Relaxed crystal structures

Ag5CdCl8 (I-4), relaxed in r2SCAN+rVV10:
{"group": "I-4", "cell": {"a": 8.664, "c": 8.135}, "sites": [["Ag", "2a", 0, 0, 0], ["Ag", "8g", 0.1817, 0.258, 0.628], ["Cd", "2c", 0, 0.5, 0.25], ["Cl", "8g", 0.0346, 0.2193, 0.3398], ["Cl", "8g", 0.0457, 0.2898, 0.9161]]}

Li9AgCd2 (P-1), relaxed in r2SCAN+rVV10:
{"group": "P-1", "cell": {"a": 5.056, "b": 5.039, "c": 8.948, "alpha": 72.72, "beta": 83.67, "gamma": 80.08}, "sites": [["Li", "1a", 0, 0, 0], ["Li", "2i", 0.0119, 0.6586, 0.3413], ["Li", "2i", 0.2525, 0.7241, 0.7519], ["Li", "2i", 0.2681, 0.0856, 0.4153], ["Li", "2i", 0.5023, 0.1697, 0.8287], ["Ag", "1h", 0.5, 0.5, 0.5], ["Cd", "2i", 0.2493, 0.4134, 0.0852]]}

Li9AgCd2 (P-3m1), relaxed in r2SCAN+rVV10:
{"group": "P-3m1", "cell": {"a": 4.635, "c": 11.337}, "sites": [["Ag", "1a", 0, 0, 0], ["Cd", "2d", "1/3", "2/3", 0.668], ["Li", "1b", 0, 0, 0.5], ["Li", "2c", 0, 0, 0.2439], ["Li", "2d", "1/3", "2/3", 0.1657], ["Li", "2d", "1/3", "2/3", 0.4161], ["Li", "2d", "1/3", "2/3", 0.9216]]}

Li9AgCd2 (P-3m1), relaxed in PBEsol:
{"group": "P-3m1", "cell": {"a": 4.601, "c": 11.261}, "sites": [["Ag", "1a", 0, 0, 0], ["Cd", "2d", "1/3", "2/3", 0.6678], ["Li", "1b", 0, 0, 0.5], ["Li", "2c", 0, 0, 0.2441], ["Li", "2d", "1/3", "2/3", 0.1656], ["Li", "2d", "1/3", "2/3", 0.4161], ["Li", "2d", "1/3", "2/3", 0.9215]]}

CaAg6Cd6 (Immm), relaxed in r2SCAN+rVV10:
{"group": "Immm", "cell": {"a": 5.58, "b": 9.569, "c": 9.742}, "sites": [["Ca", "2a", 0, 0, 0], ["Ag", "4h", 0, 0.2747, 0.5], ["Ag", "8k", 0.25, 0.25, 0.25], ["Cd", "4g", 0, 0.3464, 0], ["Cd", "4i", 0, 0, 0.348], ["Cd", "4j", 0.5, 0, 0.1952]]}

LaAg5Cd7 (Imm2), relaxed in r2SCAN+rVV10:
{"group": "Imm2", "cell": {"a": 5.493, "b": 9.868, "c": 9.809}, "sites": [["La", "2a", 0, 0, 0], ["Ag", "2b", 0, 0.5, 0.2884], ["Ag", "8e", 0.2497, 0.2489, 0.7555], ["Cd", "2a", 0, 0, 0.3526], ["Cd", "2a", 0, 0, 0.6546], ["Cd", "2b", 0, 0.5, 0.7224], ["Cd", "4d", 0, 0.291, 0.5038], ["Cd", "4d", 0, 0.3502, 0.0084]]}

Ag5Cd8 (I-43m), relaxed in r2SCAN+rVV10:
{"group": "I-43m", "cell": {"a": 9.943}, "sites": [["Cd", "8c", 0.1102, 0.1102, 0.1102], ["Ag", "8c", 0.8271, 0.8271, 0.8271], ["Ag", "12e", 0.3564, 0, 0], ["Cd", "24g", 0.3143, 0.3143, 0.0335]]}

LaAg4Cd8 (I4/mmm), relaxed in r2SCAN+rVV10:
{"group": "I4/mmm", "cell": {"a": 9.846, "c": 5.548}, "sites": [["La", "2a", 0, 0, 0], ["Ag", "8f", 0.25, 0.25, 0.25], ["Cd", "8i", 0.3487, 0, 0], ["Cd", "8j", 0.2844, 0.5, 0]]}

Mg2Ag5Cd (C2/m), relaxed in r2SCAN+rVV10:
{"group": "C2/m", "cell": {"a": 9.03, "b": 4.182, "c": 8.409, "beta": 117.59}, "sites": [["Mg", "4i", 0.4987, 0, 0.7594], ["Ag", "2a", 0, 0, 0], ["Ag", "4i", 0.248, 0, 0.8758], ["Ag", "4i", 0.2512, 0, 0.3736], ["Cd", "2c", 0, 0, 0.5]]}

Mg2Ag5Cd (P4/mmm), relaxed in r2SCAN+rVV10:
{"group": "P4/mmm", "cell": {"a": 4.635, "c": 6.561}, "sites": [["Cd", "1a", 0, 0, 0], ["Mg", "1b", 0, 0, 0.5], ["Mg", "1c", 0.5, 0.5, 0], ["Ag", "1d", 0.5, 0.5, 0.5], ["Ag", "4i", 0, 0.5, 0.2529]]}

Ag5Cd3 (C2/m), relaxed in r2SCAN+rVV10:
{"group": "C2/m", "cell": {"a": 9.149, "b": 4.199, "c": 8.418, "beta": 117.35}, "sites": [["Cd", "4i", 0.4995, 0, 0.7575], ["Ag", "2a", 0, 0, 0], ["Ag", "4i", 0.2486, 0, 0.8754], ["Ag", "4i", 0.2507, 0, 0.3741], ["Cd", "2c", 0, 0, 0.5]]}
